Relaxed structures: Li2MgRuO4

One point defect at a time was put into Li2MgRuO4: Mg-on-Li antisite (site 1 of 2); Li-on-Ru antisite. The perfect cell has 32 atoms. Its lattice was held, and the atoms relaxed.

Li2MgRuO4 (P2/m), spin-polarized, relaxed in r2SCAN:
{"group": "P2/m", "cell": {"a": 5.047, "b": 3.04, "c": 5.076, "beta": 108.37}, "sites": [["Li", "1a", 0, 0, 0], ["Li", "1f", 0, 0.5, 0.5], ["Mg", "1e", 0.5, 0.5, 0], ["O", "2m", 0.2727, 0, 0.7486], ["O", "2n", 0.2679, 0.5, 0.2665], ["Ru", "1g", 0.5, 0, 0.5]]}

Li2MgRuO4 (P2/m), spin-polarized, relaxed in PBEsol:
{"group": "P2/m", "cell": {"a": 5.128, "b": 2.905, "c": 5.145, "beta": 109.32}, "sites": [["Li", "1a", 0, 0, 0], ["Li", "1f", 0, 0.5, 0.5], ["Mg", "1e", 0.5, 0.5, 0], ["O", "2m", 0.271, 0, 0.7439], ["O", "2n", 0.2612, 0.5, 0.258], ["Ru", "1g", 0.5, 0, 0.5]]}

A neutral Mg-on-Li antisite (site 1 of 2) in Li2MgRuO4 (P2/m), 32-atom cell, spin-polarized, relaxed in r2SCAN:
{"group": "C2/m", "cell": {"a": 10.093, "b": 12.16, "c": 5.924, "beta": 125.59}, "sites": [["Li", "2b", 0, 0.5, 0], ["Li", "4g", 0, 0.2554, 0], ["Li", "8j", 0.2471, 0.3727, 0.4958], ["Mg", "2a", 0, 0, 0], ["Mg", "8j", 0.2474, 0.3742, 0.9986], ["O", "4i", 0.239, 0, 0.7488], ["O", "4i", 0.2477, 0.5, 0.7599], ["O", "8j", 0.0002, 0.373, 0.2695], ["O", "8j", 0.0013, 0.1219, 0.7414], ["O", "8j", 0.2399, 0.2489, 0.75], ["Ru", "2c", 0, 0, 0.5], ["Ru", "2d", 0, 0.5, 0.5], ["Ru", "4h", 0, 0.2496, 0.5]]}

A neutral Mg-on-Li antisite (site 1 of 2) in Li2MgRuO4 (P2/m), 32-atom cell, spin-polarized, relaxed in PBEsol:
{"group": "C2/m", "cell": {"a": 10.256, "b": 11.619, "c": 5.942, "beta": 125.2}, "sites": [["Li", "2b", 0, 0.5, 0], ["Li", "4g", 0, 0.2545, 0], ["Li", "8j", 0.2465, 0.373, 0.4941], ["Mg", "2a", 0, 0, 0], ["Mg", "8j", 0.2472, 0.3742, 0.9999], ["O", "4i", 0.238, 0, 0.7443], ["O", "4i", 0.2444, 0.5, 0.7536], ["O", "8j", 0.0009, 0.3738, 0.7403], ["O", "8j", 0.0026, 0.1231, 0.7492], ["O", "8j", 0.2377, 0.2499, 0.7446], ["Ru", "2c", 0, 0, 0.5], ["Ru", "2d", 0, 0.5, 0.5], ["Ru", "4h", 0, 0.2496, 0.5]]}

A neutral Li-on-Ru antisite in Li2MgRuO4 (P2/m), 32-atom cell, spin-polarized, relaxed in r2SCAN:
{"group": "C2/m", "cell": {"a": 10.093, "b": 12.16, "c": 5.924, "beta": 125.59}, "sites": [["Li", "2a", 0, 0, 0], ["Li", "2b", 0, 0.5, 0], ["Li", "2c", 0, 0, 0.5], ["Li", "4g", 0, 0.2436, 0], ["Li", "8j", 0.2453, 0.1138, 0.5139], ["Mg", "8j", 0.2472, 0.1209, 0.9856], ["O", "4i", 0.2378, 0.5, 0.7458], ["O", "4i", 0.2478, 0.5, 0.2357], ["O", "8j", 0.0003, 0.3784, 0.2769], ["O", "8j", 0.0007, 0.1391, 0.2634], ["O", "8j", 0.2357, 0.2519, 0.7491], ["Ru", "2d", 0, 0.5, 0.5], ["Ru", "4h", 0, 0.2453, 0.5]]}
